Relaxed surfaces of Na2PSe2S (C2/m)

Miller indices refer to the conventional cell with roughly a = 7.0 Å, b = 11.9 Å, c = 7.9 Å, beta = 106.8°. A slab's termination, or an adsorbate's site, needn't be the most stable one. Unless it was free, the lattice is the bulk crystal's, which may come from another functional.

A (110) slab (8 Na, 4 P, 4 S and 8 Se atoms), relaxed in r2SCAN+rVV10:
24
Lattice="6.7809 0 0 -1.2221 7.6329 0 0 0 24.8957" pbc="T T F"
Se 4.789 7.247 7.301
Na 1.751 1.132 7.837
S 3.969 2.911 8.488
Na -0.747 4.909 8.545
Se 1.805 6.685 9.317
P 3.901 7.352 9.278
P 5.053 1.92 9.88
Se 0.37 2.582 9.89
Na 2.885 4.35 10.683
S 4.972 6.386 10.721
Na 1.632 0.438 11.58
Se 4.198 1.975 11.894
Se 1.361 5.657 13.001
Na 3.927 7.194 13.315
S 0.587 1.246 14.174
Na 2.674 3.283 14.212
Se 5.189 5.051 15.006
P 0.506 5.713 15.016
P 1.657 0.281 15.617
Se 3.753 0.948 15.579
Na 6.305 2.724 16.351
S 1.59 4.722 16.407
Na 3.808 6.5 17.059
Se 0.77 0.386 17.594

A (010) slab (8 Na, 4 P, 4 S and 8 Se atoms), relaxed in r2SCAN+rVV10:
24
Lattice="6.7983 0 0 -2.4379 7.3356 0 0 0 24.6221" pbc="T T F"
Se 4.386 1.764 7.49
Se -0.026 5.572 7.49
Na 2.18 3.668 7.567
Na 0 0 7.769
P 3.409 1.139 9.323
P 0.951 6.197 9.323
S 1.446 1.715 9.411
S 2.914 5.62 9.411
Se 4.463 1.747 11.142
Se -0.103 5.589 11.142
Na 0 0 11.345
Na 2.18 3.668 11.385
Na -1.219 3.668 13.238
Na 3.399 0 13.277
Se 1.064 1.747 13.48
Se 3.297 5.589 13.48
S 4.845 1.715 15.211
S -0.485 5.62 15.211
P 0.01 1.139 15.299
P 4.351 6.197 15.299
Na 3.399 0 16.853
Se 0.987 1.764 17.132
Na -1.219 3.668 17.055
Se 3.373 5.572 17.132

A (100) slab (16 Na, 8 P, 8 S and 16 Se atoms), relaxed in r2SCAN+rVV10:
48
Lattice="7.7301 0 0 0 11.7347 0 0 0 27.5517" pbc="T T F"
Se 6.425 4.073 7.392
Se 6.425 7.661 7.392
S 2.283 5.867 7.591
P 6.717 5.867 8.582
Na 3.921 4.036 8.87
Na 3.921 7.699 8.87
Na 7.662 2.151 9.119
Na 7.662 9.584 9.119
P 1.173 5.867 9.241
S 5.577 5.867 10.294
Se 1.438 4.086 10.519
Se 1.438 7.648 10.519
Se 5.236 1.816 10.616
Se 5.236 9.919 10.616
S 1.09 0 10.75
P 5.498 0 11.802
Na 6.674 4.015 12.132
Na 6.674 7.719 12.132
Na 2.755 1.985 12.164
Na 2.755 9.75 12.164
P 7.683 0 12.45
S 4.359 0 13.483
Se 0.216 1.808 13.634
Se 0.216 9.927 13.634
Se 4.298 4.059 13.918
Se 4.298 7.675 13.918
S 0.155 5.867 14.069
P 4.561 5.867 15.102
Na 5.57 1.852 15.42
Na 1.759 3.883 15.388
Na 1.759 7.852 15.388
Na 5.57 9.883 15.42
P 6.746 5.867 15.75
S 3.423 5.867 16.801
Se 7.008 4.052 16.935
Se 7.008 7.683 16.935
Se 3.076 1.781 17.033
Se 3.076 9.954 17.033
S 6.667 0 17.257
P 3.341 0 18.311
Na 4.582 3.716 18.433
Na 4.582 8.018 18.433
Na 0.592 1.831 18.682
Na 0.592 9.903 18.682
P 5.527 0 18.97
S 2.231 0 19.961
Se 5.82 1.794 20.16
Se 5.82 9.941 20.16

A (33-1) slab (24 Na, 12 P, 12 S and 24 Se atoms), relaxed in r2SCAN+rVV10 with the first 32 atoms held:
72
Lattice="6.7809 0 0 -0.2584 22.0112 0 0 0 28.6186" pbc="T T F"
Na 1.627 0.019 11.406
Na 1.573 11.026 11.363
Se 1.533 5.608 11.495
S 6.273 9.064 11.655
S 0.25 12.947 13.043
Se 4.989 16.403 13.202
Na 2.795 3.649 13.323
Se 5.179 5.572 13.311
P 0.494 6.175 13.327
P 0.47 8.459 13.331
Se 2.565 9.063 13.347
Na 4.949 10.986 13.335
Na 4.895 21.992 13.291
Na 2.591 14.654 13.367
Se 2.497 20.243 13.456
S 0.714 1.687 13.615
S 1.472 5.57 15.003
Se 6.211 9.026 15.163
P 1.692 1.083 15.291
Se 3.788 1.686 15.307
Na 6.171 3.609 15.295
Na 3.813 7.277 15.327
Na 6.118 14.615 15.252
Na 3.759 18.283 15.284
Se 6.143 20.206 15.272
P 1.458 20.81 15.288
Se 3.719 12.866 15.416
S 1.678 16.322 15.576
S 2.436 20.205 16.964
Se 0.652 1.649 17.123
Na 0.559 7.239 17.212
Na 0.354 18.243 17.256
Se 5.685 20.281 7.521
Na 1.355 21.946 7.572
S 3.795 1.815 7.83
Se 0.221 1.722 9.287
P 4.899 1.192 9.386
Na 0.177 18.411 9.37
P 4.739 20.914 9.365
Se 0.289 12.905 9.511
Se 2.649 20.23 9.468
Na 2.678 14.658 9.556
Na 2.385 3.427 9.654
S 4.974 16.389 9.686
S 5.746 20.348 11.052
Se 4.018 1.745 11.326
P 6.079 13.524 11.335
P 5.976 15.811 11.344
Se 1.288 16.458 11.314
Se 3.969 12.89 11.376
Na 3.727 18.342 11.399
Na 3.96 7.37 11.515
Na 4.749 21.899 17.103
Na 4.981 10.926 17.22
Se 4.739 16.379 17.243
Se 4.949 5.512 17.293
Se 0.639 12.81 17.304
P 2.732 13.458 17.275
P 2.629 15.745 17.284
S 2.962 8.921 17.566
S 3.734 12.88 18.932
Na 6.581 3.83 18.965
Na 6.03 14.611 19.062
Se 1.638 16.364 19.108
P 4.068 6.066 19.232
Se 6.059 9.039 19.15
Na 1.75 10.858 19.249
Se 1.965 5.535 19.331
P 3.97 8.355 19.253
S 5.171 5.442 20.788
Na 0.572 7.323 21.047
Se 3.024 8.988 21.098
